Relaxed structures from a DFT study of Ta on W's site beside an adatom of H in free-standing monolayer 2H-WSe2

They can include metastable forms and reference structures, such as a clean host or a free molecule. Learned potentials proposed many of the starting structures, and made any amorphous part.

A slab (HSe72TaW35, charge -1, net moment 1 μB), relaxed in HSE06:
109
Lattice="19.7233 0 0 -9.8616 17.0809 0 0 0 19" pbc="T T F"
Se 8.193 10.427 7.233
Se 11.531 10.427 7.234
Se 0 1.926 7.268
Se 3.284 1.896 7.284
Se 6.572 1.892 7.274
Se 9.861 1.892 7.269
Se 13.151 1.893 7.273
Se 16.439 1.896 7.282
Se 4.926 4.743 7.268
Se 8.215 4.739 7.26
Se 11.509 4.739 7.26
Se 14.798 4.743 7.268
Se -1.644 4.752 7.274
Se 1.644 4.752 7.274
Se -3.283 7.598 7.269
Se 0 7.597 7.274
Se 3.283 7.598 7.269
Se 6.564 7.586 7.256
Se 9.862 7.587 7.251
Se 13.16 7.586 7.257
Se -4.928 10.447 7.277
Se -1.643 10.444 7.278
Se 1.643 10.444 7.277
Se 4.929 10.447 7.276
Se -6.584 13.295 7.304
Se -3.291 13.288 7.287
Se 0 13.286 7.281
Se 3.291 13.288 7.285
Se 6.585 13.295 7.303
Se 9.862 13.298 7.323
Se -8.193 16.103 7.293
Se -4.926 16.128 7.286
Se -1.643 16.128 7.278
Se 1.642 16.128 7.277
Se 4.926 16.128 7.284
Se 8.193 16.103 7.292
W 3.311 0.007 8.95
W 9.862 -0.002 8.936
W 16.412 0.007 8.948
W 8.219 2.847 8.928
W 11.504 2.847 8.927
W -1.651 2.866 8.942
W 1.652 2.866 8.943
W 4.933 2.85 8.934
W 14.79 2.85 8.933
W -3.288 5.704 8.931
W 0 5.703 8.936
W 3.288 5.704 8.931
W 6.575 5.694 8.922
W 9.862 5.69 8.915
W 13.149 5.694 8.922
W -4.931 8.54 8.928
W -1.643 8.546 8.935
W 1.644 8.546 8.935
W 4.931 8.54 8.927
W 8.212 8.536 8.908
W 11.512 8.536 8.908
W 9.862 11.334 8.859
W -6.576 11.387 8.94
W -3.284 11.387 8.942
W 0 11.388 8.941
W 3.285 11.387 8.941
W 6.576 11.387 8.938
W -1.641 14.234 8.943
W 1.642 14.234 8.942
W -3.279 17.078 8.941
W 3.28 17.078 8.94
Ta 0 0.008 8.963
W -4.927 14.234 8.956
W 4.928 14.234 8.954
W 8.216 14.223 8.994
W 11.508 14.223 8.996
Se 0 1.948 10.63
Se 3.293 1.912 10.601
Se 6.579 1.904 10.594
Se 9.862 1.902 10.591
Se 13.145 1.904 10.593
Se 16.43 1.911 10.6
Se 8.221 4.749 10.582
Se 11.503 4.748 10.582
Se -1.649 4.761 10.598
Se 1.649 4.761 10.598
Se 4.935 4.752 10.589
Se 14.788 4.751 10.589
Se -3.291 7.597 10.593
Se 0 7.597 10.597
Se 3.291 7.597 10.593
Se 6.58 7.592 10.581
Se 9.862 7.592 10.566
Se 13.143 7.591 10.581
Se -4.934 10.431 10.596
Se -1.643 10.437 10.602
Se 1.643 10.437 10.601
Se 4.934 10.432 10.595
Se 8.237 10.434 10.57
Se 11.486 10.434 10.571
Se -6.555 13.265 10.624
Se -3.28 13.282 10.608
Se 0.001 13.284 10.604
Se 3.281 13.282 10.606
Se 6.555 13.266 10.623
Se -8.173 16.142 10.641
Se -4.915 16.137 10.613
Se -1.638 16.133 10.603
Se 1.639 16.133 10.602
Se 4.915 16.137 10.611
Se 8.172 16.141 10.64
Se 9.861 13.382 10.772
H 9.86 14.574 11.767

A slab (HSe72TaW35, charge -1, net moment 1 μB), relaxed in HSE06:
109
Lattice="19.7233 0 0 -9.8616 17.0809 0 0 0 19" pbc="T T F"
Se 6.574 1.9 7.738
Se 9.862 1.897 7.729
Se 13.15 1.9 7.739
Se 4.933 4.743 7.738
Se 8.219 4.745 7.73
Se 11.505 4.745 7.731
Se 14.791 4.743 7.739
Se -3.288 7.592 7.733
Se 0 7.585 7.737
Se 3.289 7.592 7.733
Se 6.575 7.592 7.728
Se 9.862 7.592 7.728
Se 13.149 7.592 7.728
Se -4.929 10.436 7.728
Se -1.642 10.436 7.73
Se 1.643 10.436 7.73
Se 4.929 10.436 7.728
Se 8.22 10.439 7.732
Se 11.504 10.439 7.732
Se -6.57 13.281 7.739
Se -3.286 13.285 7.731
Se 0 13.283 7.729
Se 3.287 13.285 7.731
Se 6.57 13.281 7.739
Se 9.862 13.289 7.744
Se -8.19 16.121 7.75
Se -4.922 16.133 7.743
Se -1.64 16.132 7.731
Se 1.641 16.132 7.731
Se 4.923 16.133 7.744
Se 0 1.938 7.763
Se 3.289 1.897 7.757
Se 16.435 1.897 7.757
Se -1.648 4.744 7.752
Se 1.648 4.744 7.751
Se 8.19 16.121 7.75
Ta 0 0.004 9.429
W 3.315 0.006 9.415
W 6.587 -0.001 9.395
W 9.862 0.001 9.39
W 13.137 -0.001 9.396
W 16.409 0.006 9.415
W 4.936 2.849 9.404
W 8.223 2.847 9.391
W 11.5 2.847 9.391
W 14.787 2.85 9.405
W 1.671 2.863 9.426
W 18.053 2.862 9.426
W 0 5.699 9.406
W 3.297 5.703 9.399
W 6.578 5.698 9.39
W 9.862 5.695 9.387
W 13.146 5.698 9.391
W 16.427 5.703 9.399
W -1.642 8.541 9.392
W 1.642 8.541 9.392
W 4.934 8.541 9.388
W 8.217 8.539 9.387
W 11.507 8.539 9.387
W 14.79 8.541 9.388
W -6.569 11.379 9.391
W -3.286 11.387 9.388
W 0 11.386 9.388
W 3.286 11.387 9.388
W 6.569 11.379 9.391
W 9.862 11.386 9.395
W -4.921 14.229 9.396
W -1.642 14.232 9.389
W 1.643 14.232 9.389
W 4.921 14.229 9.397
W 8.211 14.212 9.408
W 11.513 14.212 9.407
Se 8.222 4.747 11.047
Se 11.501 4.747 11.047
Se 6.577 7.594 11.048
Se 9.862 7.592 11.045
Se 13.147 7.594 11.048
Se -4.926 10.434 11.049
Se -1.642 10.44 11.047
Se 1.642 10.44 11.047
Se 4.927 10.434 11.049
Se 8.217 10.433 11.049
Se 11.507 10.433 11.048
Se 0 13.282 11.047
Se 3.316 1.901 11.078
Se 6.587 1.899 11.054
Se 9.862 1.897 11.05
Se 13.136 1.899 11.054
Se 16.408 1.901 11.079
Se 0.001 2.079 11.15
Se -1.662 4.779 11.07
Se 1.663 4.779 11.07
Se 4.943 4.753 11.056
Se 14.781 4.753 11.057
Se -3.292 7.603 11.051
Se 0 7.601 11.056
Se 3.293 7.603 11.051
Se -6.558 13.265 11.056
Se -3.279 13.28 11.051
Se 3.28 13.28 11.051
Se 6.558 13.265 11.056
Se 9.862 13.27 11.064
Se -8.137 16.082 11.09
Se -4.902 16.124 11.061
Se -1.634 16.128 11.051
Se 1.635 16.128 11.051
Se 4.902 16.124 11.062
Se 8.138 16.082 11.09
H 0.001 0.398 11.272

A slab (HSe72TaW35, charge -2), relaxed in HSE06:
109
Lattice="19.7233 0 0 -9.8616 17.0809 0 0 0 19" pbc="T T F"
Se 0.004 1.901 7.242
Se 3.28 1.894 7.245
Se 6.567 1.897 7.23
Se 9.854 1.898 7.215
Se 13.143 1.9 7.203
Se 16.436 1.92 7.18
Se -1.641 4.747 7.226
Se 1.642 4.745 7.239
Se 4.926 4.746 7.234
Se 8.213 4.748 7.225
Se 11.502 4.751 7.216
Se 14.792 4.757 7.209
Se -3.286 7.598 7.223
Se 0 7.593 7.231
Se 3.286 7.597 7.234
Se 6.572 7.599 7.234
Se 9.859 7.6 7.23
Se 13.148 7.598 7.225
Se -4.933 10.443 7.231
Se -1.645 10.439 7.228
Se 1.642 10.437 7.23
Se 4.935 10.45 7.24
Se 8.215 10.449 7.241
Se 11.504 10.447 7.236
Se -6.584 13.288 7.248
Se -3.294 13.284 7.232
Se -0.006 13.28 7.221
Se 3.289 13.278 7.225
Se -4.933 16.129 7.235
Se -1.65 16.128 7.223
Se 1.627 16.125 7.206
Se 4.889 16.111 7.165
Se 8.211 16.097 7.221
Se 6.597 13.297 7.265
Se 9.846 13.307 7.279
Se -8.217 16.119 7.263
W 6.529 17.079 8.776
W 3.308 0 8.905
W 4.93 2.849 8.895
W 8.218 2.847 8.882
W 11.501 2.849 8.868
W 18.064 2.85 8.882
W 1.652 2.859 8.907
W 14.795 2.852 8.856
W -3.291 5.7 8.879
W -0.004 5.701 8.893
W 3.285 5.702 8.895
W 6.573 5.696 8.89
W 9.861 5.695 8.882
W 13.15 5.694 8.878
W -4.929 8.542 8.887
W -1.645 8.543 8.889
W 1.64 8.545 8.894
W 4.927 8.547 8.895
W 8.217 8.545 8.894
W 11.508 8.542 8.89
W -6.569 11.384 8.901
W -3.286 11.385 8.891
W -0.003 11.388 8.888
W 3.279 11.387 8.893
W 6.574 11.385 8.909
W 9.864 11.379 8.902
W -8.209 14.218 8.933
W -4.928 14.232 8.901
W -1.643 14.232 8.886
W 1.637 14.232 8.876
W 4.918 14.257 8.877
W -3.282 17.076 8.89
W -0.002 17.079 8.876
W 3.276 17.072 8.853
W 8.231 14.266 8.973
Ta 9.824 17.057 8.967
Se 16.433 1.842 10.502
Se 6.58 1.898 10.547
Se 9.867 1.898 10.535
Se 13.154 1.893 10.512
Se -1.658 4.742 10.543
Se 8.221 4.744 10.544
Se 11.508 4.739 10.536
Se 14.794 4.732 10.534
Se -3.289 7.588 10.546
Se 9.863 7.589 10.547
Se 13.152 7.585 10.544
Se 0.003 13.288 10.545
Se 3.285 13.299 10.539
Se -1.635 16.131 10.545
Se 1.65 16.134 10.532
Se 4.953 16.159 10.514
Se 3.292 1.9 10.562
Se -0.01 1.95 10.592
Se 4.931 4.748 10.553
Se 1.642 4.758 10.558
Se -0.005 7.595 10.554
Se 3.284 7.598 10.555
Se 6.573 7.593 10.552
Se -4.925 10.432 10.554
Se -1.643 10.438 10.55
Se 1.637 10.442 10.555
Se 4.922 10.442 10.559
Se 8.219 10.436 10.565
Se 11.51 10.431 10.561
Se -6.557 13.272 10.575
Se -3.28 13.283 10.552
Se 6.543 13.288 10.571
Se 9.873 13.268 10.592
Se -8.171 16.116 10.607
Se -4.915 16.131 10.562
Se 8.313 16.032 10.832
H 9.395 15.355 11.835

A slab (HSe72TaW35), relaxed in rev-vdW-DF2:
109
Lattice="19.8263 0 0 -9.9132 17.1701 0 0 0 19" pbc="T T F"
Se 0 1.942 7.75
Se 3.302 1.907 7.745
Se 6.607 1.911 7.722
Se 9.913 1.91 7.714
Se 13.219 1.911 7.722
Se 16.524 1.907 7.745
Se -1.657 4.77 7.734
Se 1.657 4.771 7.733
Se 4.957 4.768 7.722
Se 8.261 4.771 7.714
Se 11.565 4.771 7.714
Se 14.869 4.768 7.722
Se -3.305 7.633 7.714
Se 0 7.628 7.72
Se 3.305 7.633 7.714
Se 6.609 7.632 7.713
Se 9.913 7.632 7.712
Se 13.217 7.632 7.713
Se -4.955 10.492 7.712
Se -1.652 10.492 7.712
Se 1.651 10.492 7.712
Se 4.955 10.492 7.712
Se 8.262 10.495 7.718
Se 11.564 10.495 7.718
Se -6.607 13.351 7.726
Se -3.304 13.355 7.716
Se 0 13.354 7.712
Se 3.304 13.355 7.716
Se 6.606 13.351 7.726
Se 9.913 13.361 7.736
Se -8.237 16.207 7.743
Se -4.95 16.219 7.729
Se -1.65 16.217 7.714
Se 1.65 16.217 7.714
Se 4.95 16.219 7.729
Se 8.237 16.207 7.744
Ta 0 0.007 9.45
W 3.33 0.002 9.425
W 6.621 0 9.402
W 9.913 0 9.396
W 13.205 0 9.402
W 16.496 0.002 9.425
W 1.67 2.882 9.433
W 4.962 2.866 9.412
W 8.264 2.865 9.397
W 11.562 2.865 9.397
W 14.864 2.866 9.412
W 18.156 2.882 9.433
W -3.313 5.735 9.404
W 0 5.73 9.41
W 3.312 5.735 9.404
W 6.612 5.726 9.397
W 9.913 5.725 9.394
W 13.214 5.726 9.397
W -4.957 8.587 9.395
W -1.653 8.588 9.396
W 1.653 8.588 9.396
W 4.957 8.587 9.395
W 8.261 8.584 9.395
W 11.565 8.584 9.395
W -6.603 11.438 9.399
W -3.302 11.445 9.394
W 0 11.447 9.393
W 3.302 11.445 9.394
W 6.603 11.438 9.399
W 9.913 11.444 9.405
W -8.25 14.289 9.42
W -4.949 14.305 9.405
W -1.649 14.308 9.395
W 1.649 14.308 9.395
W 4.948 14.305 9.405
W 8.25 14.288 9.42
Se 3.327 1.915 11.107
Se 6.621 1.91 11.084
Se 9.913 1.909 11.078
Se 13.205 1.91 11.084
Se 16.499 1.914 11.107
Se -1.67 4.807 11.098
Se 1.67 4.807 11.098
Se 4.966 4.78 11.085
Se 8.264 4.773 11.078
Se 11.562 4.773 11.078
Se 14.86 4.78 11.085
Se -3.308 7.644 11.081
Se 0 7.644 11.082
Se 3.308 7.644 11.081
Se 6.61 7.634 11.076
Se 9.913 7.631 11.076
Se 13.216 7.634 11.076
Se -4.951 10.489 11.079
Se -1.65 10.495 11.076
Se 1.65 10.495 11.076
Se 4.951 10.489 11.079
Se 8.258 10.486 11.08
Se 11.568 10.486 11.08
Se -6.59 13.331 11.089
Se -3.295 13.349 11.08
Se 3.295 13.349 11.08
Se 6.59 13.331 11.089
Se 9.913 13.339 11.097
Se 0 13.352 11.076
Se -8.167 16.16 11.128
Se -4.924 16.21 11.093
Se -1.643 16.213 11.08
Se 1.643 16.213 11.08
Se 4.924 16.21 11.092
Se 8.167 16.16 11.128
Se 0 2.08 11.17
H 0.001 0.286 11.288

A slab (HSe72TaW35, charge -1, net moment 1 μB), relaxed in rev-vdW-DF2:
109
Lattice="19.8263 0 0 -9.9132 17.1701 0 0 0 19" pbc="T T F"
Se 0.002 1.92 7.227
Se 3.299 1.905 7.233
Se 6.604 1.906 7.221
Se 9.908 1.907 7.212
Se 13.213 1.909 7.208
Se 16.518 1.924 7.194
Se -1.651 4.771 7.225
Se 1.653 4.772 7.228
Se 4.953 4.77 7.224
Se 8.257 4.771 7.218
Se 11.563 4.773 7.212
Se 14.869 4.778 7.211
Se -3.302 7.635 7.218
Se 0.002 7.633 7.224
Se 3.304 7.635 7.225
Se 6.606 7.634 7.224
Se 9.911 7.635 7.221
Se 13.218 7.635 7.218
Se -4.955 10.494 7.222
Se -1.65 10.493 7.221
Se 1.654 10.493 7.224
Se 4.958 10.497 7.23
Se 8.258 10.497 7.23
Se 11.566 10.496 7.225
Se -6.61 13.352 7.231
Se -3.305 13.353 7.223
Se 0 13.351 7.218
Se 3.311 13.353 7.227
Se 6.622 13.356 7.245
Se -8.247 16.202 7.234
Se -4.953 16.212 7.224
Se -1.654 16.212 7.216
Se 1.641 16.211 7.208
Se 4.932 16.208 7.189
Se 8.243 16.195 7.242
Se 9.906 13.364 7.253
W 16.474 0.018 8.845
W 1.656 2.874 8.915
W 4.957 2.862 8.905
W 8.26 2.861 8.896
W 11.561 2.863 8.889
W 14.868 2.868 8.886
W 18.164 2.863 8.905
W -3.308 5.73 8.898
W 0 5.729 8.906
W 3.304 5.73 8.906
W 6.607 5.724 8.902
W 9.912 5.723 8.896
W 13.216 5.724 8.894
W -4.954 8.585 8.9
W -1.651 8.587 8.903
W 1.651 8.589 8.906
W 4.955 8.587 8.907
W 8.259 8.584 8.905
W 11.567 8.584 8.901
W -6.602 11.442 8.908
W -3.301 11.445 8.903
W 0.001 11.447 8.903
W 3.302 11.446 8.908
W 6.606 11.444 8.917
W 9.915 11.437 8.91
W -8.249 14.294 8.927
W -4.951 14.305 8.908
W -1.649 14.306 8.9
W 1.649 14.31 8.898
W 4.961 14.317 8.906
W -6.589 17.168 8.911
W -3.298 17.166 8.901
W -0.001 17.168 8.894
W 3.291 17.164 8.884
W 8.259 14.302 8.954
Ta 9.91 17.165 8.951
Se 3.308 1.909 10.589
Se 6.612 1.907 10.58
Se 9.915 1.908 10.573
Se 13.215 1.907 10.563
Se 16.513 1.893 10.565
Se -0.002 1.953 10.621
Se -1.661 4.772 10.581
Se 1.654 4.781 10.591
Se 4.957 4.771 10.584
Se 8.262 4.768 10.578
Se 11.565 4.767 10.574
Se 14.867 4.767 10.574
Se -3.305 7.631 10.581
Se -0.002 7.635 10.587
Se 3.303 7.635 10.588
Se 6.608 7.629 10.585
Se 9.915 7.627 10.58
Se 13.219 7.627 10.578
Se -4.951 10.488 10.585
Se -1.65 10.493 10.584
Se 1.649 10.495 10.588
Se 4.95 10.49 10.591
Se 8.262 10.486 10.593
Se 11.572 10.484 10.587
Se -6.594 13.342 10.598
Se 6.59 13.344 10.608
Se 9.925 13.333 10.604
Se -3.297 13.352 10.584
Se 0.002 13.355 10.581
Se 3.303 13.362 10.581
Se -8.212 16.2 10.623
Se -4.94 16.214 10.589
Se -1.646 16.215 10.58
Se 1.65 16.218 10.576
Se 4.955 16.233 10.567
Se 8.306 16.153 10.755
H 9.34 15.51 11.811

A slab (HSe72TaW35, charge -2), relaxed in rev-vdW-DF2:
109
Lattice="19.8263 0 0 -9.9132 17.1701 0 0 0 19" pbc="T T F"
Se 0 1.928 7.195
Se 3.297 1.902 7.205
Se 6.604 1.9 7.2
Se 9.913 1.901 7.195
Se 13.223 1.901 7.2
Se 16.53 1.902 7.205
Se -1.652 4.774 7.199
Se 1.652 4.775 7.199
Se 4.951 4.767 7.194
Se 8.257 4.763 7.186
Se 11.569 4.763 7.186
Se 14.875 4.767 7.194
Se -3.3 7.636 7.193
Se 0 7.635 7.198
Se 3.3 7.636 7.193
Se 6.599 7.627 7.18
Se 9.913 7.625 7.175
Se 13.227 7.627 7.18
Se -4.956 10.501 7.194
Se -1.65 10.495 7.2
Se 1.65 10.496 7.2
Se 4.956 10.501 7.195
Se 8.246 10.483 7.153
Se 11.58 10.482 7.153
Se -6.632 13.363 7.228
Se -3.315 13.353 7.209
Se 0 13.352 7.204
Se 3.315 13.353 7.209
Se 6.631 13.363 7.229
Se 9.913 13.379 7.192
Se -8.247 16.178 7.222
Se -4.956 16.208 7.204
Se -1.653 16.209 7.201
Se 1.653 16.209 7.202
Se 4.956 16.208 7.204
Se 8.246 16.178 7.222
W 8.257 8.584 8.848
W 11.57 8.584 8.848
W 9.914 11.441 8.783
Ta 0 0.006 8.914
W 3.323 0 8.886
W 16.502 0.001 8.886
W -1.656 2.878 8.886
W 1.656 2.878 8.886
W 4.953 2.863 8.878
W 8.261 2.86 8.872
W 11.566 2.86 8.872
W 14.873 2.863 8.878
W -3.304 5.733 8.875
W 0 5.732 8.88
W 3.304 5.733 8.875
W 6.608 5.725 8.867
W 9.913 5.719 8.859
W 13.218 5.725 8.867
W -4.956 8.587 8.868
W -1.652 8.589 8.878
W 1.652 8.589 8.878
W 4.956 8.587 8.868
W -3.302 11.441 8.882
W 0 11.444 8.884
W 3.302 11.441 8.883
W 6.622 11.432 8.87
W 13.204 11.431 8.87
W -4.957 14.312 8.895
W -1.653 14.303 8.884
W 1.653 14.303 8.884
W 4.957 14.312 8.895
W 8.309 14.282 8.947
W 11.517 14.282 8.947
W -3.302 17.163 8.882
W 0 17.165 8.879
W 3.301 17.163 8.882
Se 8.263 4.773 10.546
Se 11.563 4.773 10.546
Se 6.617 7.639 10.543
Se 9.913 7.636 10.526
Se 13.209 7.639 10.543
Se 8.301 10.508 10.524
Se 11.526 10.507 10.524
Se 3.305 1.913 10.564
Se 6.609 1.909 10.554
Se 9.913 1.909 10.553
Se 13.217 1.909 10.554
Se 16.521 1.913 10.564
Se 0 1.954 10.595
Se -1.657 4.784 10.561
Se 1.657 4.784 10.561
Se 4.959 4.775 10.552
Se 14.867 4.775 10.552
Se -3.31 7.637 10.555
Se 0 7.636 10.56
Se 3.31 7.637 10.555
Se -4.969 10.489 10.552
Se -1.652 10.49 10.565
Se 1.652 10.49 10.565
Se 4.969 10.489 10.553
Se -6.605 13.331 10.576
Se -3.306 13.347 10.565
Se 3.305 13.347 10.566
Se 6.605 13.331 10.577
Se 0 13.351 10.564
Se -8.23 16.214 10.611
Se -4.95 16.218 10.573
Se -1.65 16.213 10.562
Se 1.65 16.213 10.562
Se 4.95 16.218 10.573
Se 8.23 16.214 10.611
Se 9.913 13.473 10.775
H 9.912 14.777 11.847
